Relaxed structures from a DFT study of As on W's site in W (Im-3m)

They can include metastable forms and reference structures, such as a clean host or a free molecule. Learned potentials proposed many of the starting structures, and made any amorphous part.

A periodic cell (AsW215), relaxed in r2SCAN:
216
Lattice="-9.507 9.507 9.507 9.507 -9.507 9.507 9.507 9.507 -9.507" pbc="T T T"
W 7.913 7.913 -7.913
W 6.343 6.343 -6.343
W 9.507 6.34 -6.34
W 6.34 9.507 -6.34
W 4.753 4.753 -4.753
W 7.924 4.756 -4.756
W 11.09 4.756 -4.756
W 4.756 7.924 -4.756
W 4.756 11.09 -4.756
W 7.922 7.922 -4.748
W 3.164 3.164 -3.164
W 6.335 3.169 -3.169
W 9.507 3.169 -3.169
W 12.679 3.169 -3.169
W 3.169 6.335 -3.169
W 6.338 6.338 -3.172
W 9.507 6.337 -3.169
W 3.169 9.507 -3.169
W 6.337 9.507 -3.169
W 3.169 12.679 -3.169
W 1.594 1.594 -1.594
W 4.759 1.585 -1.585
W 7.922 1.584 -1.584
W 11.092 1.584 -1.584
W 14.255 1.585 -1.585
W 1.585 4.759 -1.585
W 4.751 4.751 -1.583
W 7.921 4.753 -1.586
W 11.093 4.753 -1.586
W 1.584 7.922 -1.584
W 4.753 7.921 -1.586
W 7.923 7.923 -1.585
W 1.584 11.092 -1.584
W 4.753 11.093 -1.586
W 1.585 14.255 -1.585
As 0 0 0
W 3.173 0 0
W 6.33 0 0
W 9.507 0 0
W 12.684 0 0
W 15.841 0 0
W 0 3.173 0
W 3.167 3.167 0
W 6.338 3.17 0
W 9.507 3.169 0
W 12.676 3.17 0
W 0 6.33 0
W 3.17 6.338 0
W 6.338 6.338 0
W 9.507 6.338 0
W 0 9.507 0
W 3.169 9.507 0
W 6.338 9.507 0
W 0 12.684 0
W 3.17 12.676 0
W 0 15.841 0
W 1.594 -1.594 1.594
W 4.759 -1.585 1.585
W 7.922 -1.584 1.584
W 11.092 -1.584 1.584
W 14.255 -1.585 1.585
W -1.594 1.594 1.594
W 1.594 1.594 1.594
W 4.759 1.585 1.585
W 7.922 1.584 1.584
W 11.092 1.584 1.584
W 14.255 1.585 1.585
W -1.585 4.759 1.585
W 1.585 4.759 1.585
W 4.751 4.751 1.583
W 7.921 4.753 1.586
W 11.093 4.753 1.586
W -1.584 7.922 1.584
W 1.584 7.922 1.584
W 4.753 7.921 1.586
W 7.923 7.923 1.585
W -1.584 11.092 1.584
W 1.584 11.092 1.584
W 4.753 11.093 1.586
W -1.585 14.255 1.585
W 1.585 14.255 1.585
W 3.164 -3.164 3.164
W 6.335 -3.169 3.169
W 9.507 -3.169 3.169
W 12.679 -3.169 3.169
W 0 0 3.173
W 3.167 0 3.167
W 6.338 0 3.17
W 9.507 0 3.169
W 12.676 0 3.17
W -3.164 3.164 3.164
W 0 3.167 3.167
W 3.164 3.164 3.164
W 6.335 3.169 3.169
W 9.507 3.169 3.169
W 12.679 3.169 3.169
W -3.169 6.335 3.169
W 0 6.338 3.17
W 3.169 6.335 3.169
W 6.338 6.338 3.172
W 9.507 6.337 3.169
W -3.169 9.507 3.169
W 0 9.507 3.169
W 3.169 9.507 3.169
W 6.337 9.507 3.169
W -3.169 12.679 3.169
W 0 12.676 3.17
W 3.169 12.679 3.169
W 7.922 7.922 4.748
W 4.753 -4.753 4.753
W 7.924 -4.756 4.756
W 11.09 -4.756 4.756
W 1.585 -1.585 4.759
W 4.751 -1.583 4.751
W 7.921 -1.586 4.753
W 11.093 -1.586 4.753
W -1.585 1.585 4.759
W 1.585 1.585 4.759
W 4.751 1.583 4.751
W 7.921 1.586 4.753
W 11.093 1.586 4.753
W -4.753 4.753 4.753
W -1.583 4.751 4.751
W 1.583 4.751 4.751
W 4.753 4.753 4.753
W 7.924 4.756 4.756
W 11.09 4.756 4.756
W -4.756 7.924 4.756
W -1.586 7.921 4.753
W 1.586 7.921 4.753
W 4.756 7.924 4.756
W -4.756 11.09 4.756
W -1.586 11.093 4.753
W 1.586 11.093 4.753
W 4.756 11.09 4.756
W 6.343 -6.343 6.343
W 9.507 -6.34 6.34
W 3.169 -3.169 6.335
W 6.338 -3.172 6.338
W 9.507 -3.169 6.337
W 0 0 6.33
W 3.17 0 6.338
W 6.338 0 6.338
W 9.507 0 6.338
W -3.169 3.169 6.335
W 0 3.17 6.338
W 3.169 3.169 6.335
W 6.338 3.172 6.338
W 9.507 3.169 6.337
W -6.343 6.343 6.343
W -3.172 6.338 6.338
W 0 6.338 6.338
W 3.172 6.338 6.338
W 6.343 6.343 6.343
W 9.507 6.34 6.34
W -6.34 9.507 6.34
W -3.169 9.507 6.337
W 0 9.507 6.338
W 3.169 9.507 6.337
W 6.34 9.507 6.34
W 7.913 -7.913 7.913
W 4.756 -4.756 7.924
W 7.922 -4.748 7.922
W 1.584 -1.584 7.922
W 4.753 -1.586 7.921
W 7.923 -1.585 7.923
W -1.584 1.584 7.922
W 1.584 1.584 7.922
W 4.753 1.586 7.921
W 7.923 1.585 7.923
W 7.922 4.748 7.922
W -4.756 4.756 7.924
W -1.586 4.753 7.921
W 1.586 4.753 7.921
W 4.756 4.756 7.924
W -7.913 7.913 7.913
W -4.748 7.922 7.922
W -1.585 7.923 7.923
W 1.585 7.923 7.923
W 4.748 7.922 7.922
W 7.913 7.913 7.913
W 6.34 -6.34 9.507
W 3.169 -3.169 9.507
W 6.337 -3.169 9.507
W 0 0 9.507
W 3.169 0 9.507
W 6.338 0 9.507
W -3.169 3.169 9.507
W 0 3.169 9.507
W 3.169 3.169 9.507
W 6.337 3.169 9.507
W -6.34 6.34 9.507
W -3.169 6.337 9.507
W 0 6.338 9.507
W 3.169 6.337 9.507
W 6.34 6.34 9.507
W 4.756 -4.756 11.09
W 1.584 -1.584 11.092
W 4.753 -1.586 11.093
W -1.584 1.584 11.092
W 1.584 1.584 11.092
W 4.753 1.586 11.093
W -4.756 4.756 11.09
W -1.586 4.753 11.093
W 1.586 4.753 11.093
W 4.756 4.756 11.09
W 3.169 -3.169 12.679
W 0 0 12.684
W 3.17 0 12.676
W -3.169 3.169 12.679
W 0 3.17 12.676
W 3.169 3.169 12.679
W 1.585 -1.585 14.255
W -1.585 1.585 14.255
W 1.585 1.585 14.255
W 0 0 15.841
